Relaxed structures: P63/mmc Tl(10-11) on P21/c ZrO2(11-1)

4 cells of Tl(10-11) on 2 of ZrO2(11-1), with [1-210] along [101]; the film is strained by +4.3% and −3.4% in the plane and −0.5% along its normal. The learned potential PET-MAD placed the film on the substrate, for up to three pairs of terminations. DFT then relaxed up to 6 Å on each side of the interface, with the rest of the substrate held and the rest of the film rigid, and the same atoms of each slab alone.

The interface (O96Tl40Zr48), relaxed in r2SCAN+rVV10:
184
Lattice="6.7735 0 0 -0.2732 13.1328 0 0 0 44.8" pbc="T T F"
O 4.405 2.139 6.759
O 0.881 8.705 6.759
O 1.409 1.271 7.207
O 4.66 7.837 7.207
O 6.147 4.508 7.295
O 2.624 11.074 7.295
O 6.006 0.114 7.687
Zr 6.158 2.23 7.65
O 2.483 6.681 7.687
Zr 2.635 8.797 7.65
O 3.123 4.295 7.908
Zr 4.511 5.889 7.926
O 6.373 10.862 7.908
Zr 0.987 12.456 7.926
Zr 3.013 2.236 8.19
Zr 1.161 5.181 8.205
Zr 6.263 8.803 8.19
Zr 4.411 11.747 8.205
O 3.235 0.074 8.721
O 6.485 6.64 8.721
O 1.008 3.197 8.905
O 4.258 9.763 8.905
O 4.978 2.363 9.256
O 1.455 8.929 9.256
O 4.263 6.176 9.895
O 0.74 12.743 9.895
O 1.466 5.456 10.287
O 4.716 12.023 10.287
O 2.77 2.034 10.481
O 6.02 8.6 10.481
Zr 6.24 6.392 10.826
Zr 2.717 12.959 10.826
O 6.053 4.342 10.975
O 2.53 10.908 10.975
Zr 1.247 3.399 11.062
Zr 4.497 9.965 11.062
Zr 4.729 2.778 11.249
Zr 1.206 9.344 11.249
O 6.696 1.851 11.378
O 3.173 8.418 11.378
Zr 2.964 6.395 11.52
Zr 6.215 12.961 11.52
O 3.222 4.189 11.842
O 6.472 10.755 11.842
O 4.497 0.752 12.025
O 0.974 7.318 12.025
O 4.926 6.53 12.402
O 1.403 13.096 12.402
O 1.028 3.821 13.087
O 4.278 10.387 13.087
O 4.98 3.032 13.464
O 1.457 9.599 13.464
O 2.736 6.17 13.654
O 5.986 12.737 13.654
Zr 2.99 3.955 13.986
Zr 6.24 10.522 13.986
O 2.789 1.919 14.141
O 6.039 8.486 14.141
Zr 4.752 1.017 14.249
Zr 1.229 7.583 14.249
Zr 1.475 0.35 14.407
Zr 4.726 6.917 14.407
O -0.085 6.014 14.515
O 3.165 12.581 14.515
Zr 6.487 3.979 14.67
Zr 2.964 10.545 14.67
O -0.032 1.763 15.002
O 3.218 8.33 15.002
O 4.497 4.901 15.192
O 0.974 11.468 15.192
O 1.676 4.113 15.569
O 4.926 10.679 15.569
O 4.551 1.404 16.254
O 1.028 7.971 16.254
O 1.73 0.616 16.631
O 4.98 7.182 16.631
O 6.259 3.754 16.821
O 2.736 10.32 16.821
Zr 6.514 1.538 17.152
Zr 2.99 8.105 17.152
O 2.789 6.069 17.308
O 6.039 12.636 17.308
Zr 4.752 5.167 17.416
Zr 1.229 11.733 17.416
Zr 1.475 4.5 17.574
Zr 4.726 11.067 17.574
O 3.438 3.598 17.682
O -0.085 10.164 17.682
Zr 3.237 1.562 17.837
Zr 6.487 8.128 17.837
O -0.032 5.913 18.168
O 3.218 12.479 18.168
O 1.247 2.485 18.358
O 4.497 9.051 18.358
O 5.2 1.696 18.736
O 1.676 8.263 18.736
O 4.551 5.554 19.42
O 1.028 12.12 19.42
O 1.719 4.781 19.794
O 4.969 11.344 19.796
O 3.005 1.328 19.986
O 6.257 7.894 19.989
Zr 6.511 5.689 20.306
Zr 2.987 12.255 20.308
O 6.296 3.659 20.435
O 2.777 10.225 20.442
Zr 1.49 2.745 20.57
Zr 4.741 9.311 20.579
Zr 4.981 2.107 20.755
Zr 1.463 8.675 20.755
O 0.182 1.179 20.857
O 3.431 7.741 20.854
Zr 3.234 5.694 20.998
Zr 6.481 12.265 20.997
O 3.459 3.486 21.329
O -0.06 10.056 21.329
O 4.762 0.064 21.547
O 1.24 6.629 21.552
O 5.215 5.875 21.918
O 1.686 12.438 21.914
O 1.239 3.216 22.552
O 4.499 9.753 22.566
O 5.23 2.336 22.922
O 1.711 8.903 22.926
O 2.989 5.448 23.109
O 6.237 12.024 23.111
Zr 3.219 3.281 23.574
Zr 6.483 9.85 23.565
Zr 5.066 0.345 23.666
Zr 1.549 6.908 23.654
O 3.086 1.224 23.764
O 6.35 7.792 23.799
Zr 4.974 6.211 23.89
Zr 1.448 12.774 23.886
O 3.478 11.968 24.149
Zr 0.029 3.294 24.151
O 0.231 5.405 24.169
Zr 3.287 9.868 24.18
O 0.173 1.055 24.431
O 3.424 7.604 24.424
O 4.809 4.239 24.583
O 1.283 10.811 24.582
O 1.852 3.355 25.056
O 5.127 9.938 25.063
Tl 5.042 1.447 27
Tl 5.475 8.089 27.035
Tl 2.079 8.25 27.049
Tl 1.697 1.612 27.071
Tl 5.957 11.465 27.26
Tl 4.413 4.863 27.382
Tl 1.062 5.116 27.356
Tl 2.568 11.599 27.468
Tl 6.315 3.086 29.564
Tl 4.197 9.734 29.631
Tl 2.877 3.16 29.696
Tl 0.757 9.692 29.686
Tl 2.75 6.735 29.933
Tl 1.082 0.053 29.999
Tl 4.501 0.13 29.96
Tl 6.112 6.615 30.015
Tl 1.041 4.756 32.18
Tl 4.428 4.756 32.18
Tl 2.598 11.323 32.18
Tl 5.984 11.323 32.18
Tl 2.791 1.711 32.589
Tl 6.178 1.711 32.589
Tl 0.961 8.278 32.589
Tl 4.348 8.278 32.589
Tl 2.714 6.298 34.845
Tl 6.101 6.298 34.845
Tl 0.884 12.865 34.845
Tl 4.271 12.865 34.845
Tl 1.045 3.221 35.149
Tl 4.432 3.221 35.149
Tl 2.602 9.788 35.149
Tl 5.989 9.788 35.149
Tl 2.802 1.303 37.535
Tl 6.189 1.303 37.535
Tl 0.972 7.869 37.535
Tl 4.359 7.869 37.535
Tl 2.729 4.691 37.816
Tl 6.116 4.691 37.816
Tl 0.899 11.257 37.816
Tl 4.286 11.257 37.816

The strained slab of P63/mmc Tl(10-11) alone (Tl40), relaxed in r2SCAN+rVV10:
40
Lattice="6.7735 0 0 -0.2732 13.1328 0 0 0 24" pbc="T T F"
Tl 1.234 1.495 6.689
Tl 4.62 1.509 6.663
Tl 2.788 8.066 6.673
Tl 6.174 8.073 6.676
Tl 1.071 4.995 7.066
Tl 4.458 4.997 7.067
Tl 2.627 11.558 7.064
Tl 6.013 11.563 7.067
Tl 2.818 3.065 9.271
Tl 6.204 3.062 9.27
Tl 0.978 9.627 9.27
Tl 4.364 9.634 9.272
Tl 4.536 0.043 9.64
Tl 2.7 6.606 9.647
Tl 6.086 6.603 9.646
Tl 1.151 0.03 9.652
Tl 1.049 4.658 11.806
Tl 4.436 4.658 11.806
Tl 2.606 11.225 11.806
Tl 5.992 11.225 11.806
Tl 2.799 1.613 12.215
Tl 6.186 1.613 12.215
Tl 0.969 8.18 12.215
Tl 4.356 8.18 12.215
Tl 2.722 6.2 14.471
Tl 6.109 6.2 14.471
Tl 0.892 12.766 14.471
Tl 4.279 12.766 14.471
Tl 1.053 3.123 14.775
Tl 4.44 3.123 14.775
Tl 2.61 9.689 14.775
Tl 5.997 9.689 14.775
Tl 2.81 1.205 17.161
Tl 6.197 1.205 17.161
Tl 0.98 7.771 17.161
Tl 4.367 7.771 17.161
Tl 2.737 4.592 17.442
Tl 6.124 4.592 17.442
Tl 0.907 11.159 17.442
Tl 4.294 11.159 17.442
